Relaxed structures: P63/mmc WS2(0001) on R-3m GaGeTe(0001)

7 cells of WS2(0001) on 4 of GaGeTe(0001), with [1-540] along [1-210]; the film is strained by −3.2% and −3.2% in the plane and +2.2% along its normal. The learned potential PET-MAD placed the film on the substrate, for up to three pairs of terminations. DFT then relaxed up to 6 Å on each side of the interface, with the rest of the substrate held and the rest of the film rigid, and the same atoms of each slab alone.

The interface (16 Ga, 16 Ge, 56 S, 16 Te and 28 W atoms), relaxed in r2SCAN+rVV10:
132
Lattice="8.1077 0 0 -4.0539 7.0215 0 0 0 60.48" pbc="T T F"
Te 0.008 0.002 7.536
Te 4.062 0.002 7.536
Te -2.019 3.513 7.536
Te 2.035 3.513 7.536
Ga 2.033 1.173 8.793
Ga 6.087 1.173 8.793
Ga 0.007 4.684 8.793
Ga 4.06 4.684 8.793
Ge 2.028 1.17 11.216
Ge 6.082 1.17 11.216
Ge 0.001 4.681 11.216
Ge 4.055 4.681 11.216
Ge 0 2.341 12.028
Ge 4.054 2.341 12.028
Ge -2.027 5.851 12.028
Ge 2.027 5.851 12.028
Ga 0 2.341 14.452
Ga 4.054 2.341 14.452
Ga -2.027 5.851 14.452
Ga 2.027 5.851 14.452
Te 0 0 15.712
Te 4.054 0 15.712
Te -2.027 3.511 15.712
Te 2.027 3.511 15.712
Te 0 2.341 19.278
Te 4.054 2.341 19.278
Te -2.027 5.851 19.278
Te 2.027 5.851 19.278
Ga 0 0 20.538
Ga 4.054 0 20.538
Ga -2.027 3.511 20.538
Ga 2.027 3.511 20.538
Ge 0 0 22.963
Ge 4.054 0 22.963
Ge -2.027 3.511 22.963
Ge 2.027 3.511 22.963
Ge 4.053 4.683 23.749
Ge 2.026 1.172 23.756
Ge 6.078 1.173 23.755
Ge -0.005 4.681 23.751
Ga 2.015 1.183 26.18
Ga 6.063 1.186 26.179
Ga -0.031 4.681 26.172
Ga 4.043 4.694 26.167
Te -0.011 2.343 27.439
Te 4.04 2.363 27.434
Te -2.044 5.862 27.437
Te 2.004 5.851 27.402
S 0.973 0.148 30.95
S 1.558 3.159 30.948
S 4.45 4.163 30.949
S 3.873 1.14 30.958
S 6.759 2.148 30.956
S -0.754 5.159 30.954
S 2.136 6.169 30.975
W 3.292 2.82 32.55
W 5.606 0.815 32.566
W 0.395 1.82 32.55
W -1.921 3.824 32.552
W 0.977 4.826 32.56
W 3.872 5.832 32.559
W -1.343 6.831 32.554
S 0.976 0.15 34.154
S 3.866 1.149 34.157
S 6.77 2.156 34.157
S 1.558 3.152 34.153
S 4.452 4.156 34.153
S -0.762 5.16 34.155
S 2.136 6.163 34.164
S 5.608 0.814 37.292
S 0.396 1.817 37.292
S 3.291 2.82 37.292
S -1.921 3.823 37.292
S 0.975 4.826 37.292
S 3.87 5.829 37.292
S -1.342 6.832 37.292
W 0.973 0.145 38.889
W 3.869 1.148 38.889
W 6.764 2.151 38.889
W 1.552 3.155 38.889
W 4.448 4.158 38.889
W -0.764 5.161 38.889
W 2.132 6.164 38.889
S 5.608 0.815 40.488
S 0.396 1.818 40.488
S 3.291 2.821 40.488
S -1.921 3.824 40.488
S 0.975 4.827 40.488
S 3.87 5.83 40.488
S -1.342 6.833 40.488
S 0.976 0.143 43.637
S 3.872 1.146 43.637
S 6.767 2.149 43.637
S 1.555 3.152 43.637
S 4.451 4.155 43.637
S -0.761 5.159 43.637
S 2.134 6.162 43.637
W 5.61 0.812 45.233
W 0.398 1.815 45.233
W 3.293 2.818 45.233
W -1.919 3.821 45.233
W 0.977 4.824 45.233
W 3.872 5.827 45.233
W -1.34 6.83 45.233
S 0.977 0.143 46.829
S 3.873 1.146 46.829
S 6.769 2.149 46.829
S 1.557 3.152 46.829
S 4.452 4.155 46.829
S -0.76 5.158 46.829
S 2.136 6.161 46.829
S 5.603 0.803 49.895
S 0.391 1.806 49.895
S 3.287 2.809 49.895
S -1.925 3.812 49.895
S 0.97 4.815 49.895
S 3.866 5.818 49.895
S -1.346 6.821 49.895
W 0.969 0.133 51.493
W 3.865 1.137 51.493
W 6.76 2.14 51.493
W 1.548 3.143 51.493
W 4.444 4.146 51.493
W -0.768 5.149 51.493
W 2.127 6.152 51.493
S 5.605 0.803 53.091
S 0.393 1.806 53.091
S 3.288 2.809 53.091
S -1.924 3.812 53.091
S 0.972 4.815 53.091
S 3.867 5.818 53.091
S -1.345 6.821 53.091

The strained slab of P63/mmc WS2(0001) alone (56 S and 28 W atoms), relaxed in r2SCAN+rVV10:
84
Lattice="8.1077 0 0 -4.0539 7.0215 0 0 0 35.84" pbc="T T F"
S 0.985 0.174 6.89
S 3.881 1.176 6.891
S 6.776 2.179 6.89
S 1.564 3.181 6.89
S 4.461 4.185 6.89
S -0.753 5.187 6.891
S 2.143 6.192 6.89
W 5.617 0.841 8.489
W 0.404 1.844 8.489
W 3.3 2.848 8.489
W -1.912 3.85 8.489
W 0.984 4.853 8.488
W 3.879 5.857 8.488
W -1.333 6.86 8.489
S 0.983 0.173 10.086
S 3.878 1.176 10.086
S 6.775 2.179 10.087
S 1.562 3.182 10.086
S 4.458 4.186 10.086
S -0.754 5.189 10.086
S 2.142 6.191 10.087
S 5.612 0.835 13.152
S 0.4 1.838 13.152
S 3.295 2.841 13.152
S -1.917 3.845 13.152
S 0.979 4.848 13.152
S 3.875 5.851 13.152
S -1.338 6.854 13.152
W 0.977 0.167 14.749
W 3.873 1.17 14.749
W 6.769 2.173 14.749
W 1.556 3.176 14.749
W 4.452 4.179 14.749
W -0.76 5.182 14.749
W 2.136 6.185 14.749
S 5.612 0.836 16.347
S 0.4 1.839 16.347
S 3.295 2.842 16.347
S -1.917 3.846 16.347
S 0.979 4.849 16.347
S 3.874 5.852 16.347
S -1.338 6.855 16.347
S 0.98 0.165 19.496
S 3.876 1.168 19.496
S 6.771 2.171 19.496
S 1.559 3.174 19.496
S 4.455 4.177 19.496
S -0.757 5.18 19.496
S 2.138 6.183 19.496
W 5.614 0.834 21.092
W 0.402 1.837 21.092
W 3.297 2.84 21.092
W -1.915 3.843 21.092
W 0.981 4.846 21.092
W 3.877 5.849 21.092
W -1.336 6.852 21.092
S 0.982 0.164 22.689
S 3.877 1.167 22.689
S 6.773 2.171 22.689
S 1.561 3.174 22.689
S 4.456 4.177 22.689
S -0.756 5.18 22.689
S 2.14 6.183 22.689
S 5.607 0.824 25.755
S 0.395 1.827 25.755
S 3.291 2.831 25.755
S -1.921 3.834 25.755
S 0.974 4.837 25.755
S 3.87 5.84 25.755
S -1.342 6.843 25.755
W 0.973 0.155 27.352
W 3.869 1.158 27.352
W 6.764 2.161 27.352
W 1.552 3.164 27.352
W 4.448 4.167 27.352
W -0.764 5.171 27.352
W 2.131 6.174 27.352
S 5.609 0.824 28.95
S 0.397 1.827 28.95
S 3.292 2.831 28.95
S -1.92 3.834 28.95
S 0.976 4.837 28.95
S 3.871 5.84 28.95
S -1.341 6.843 28.95
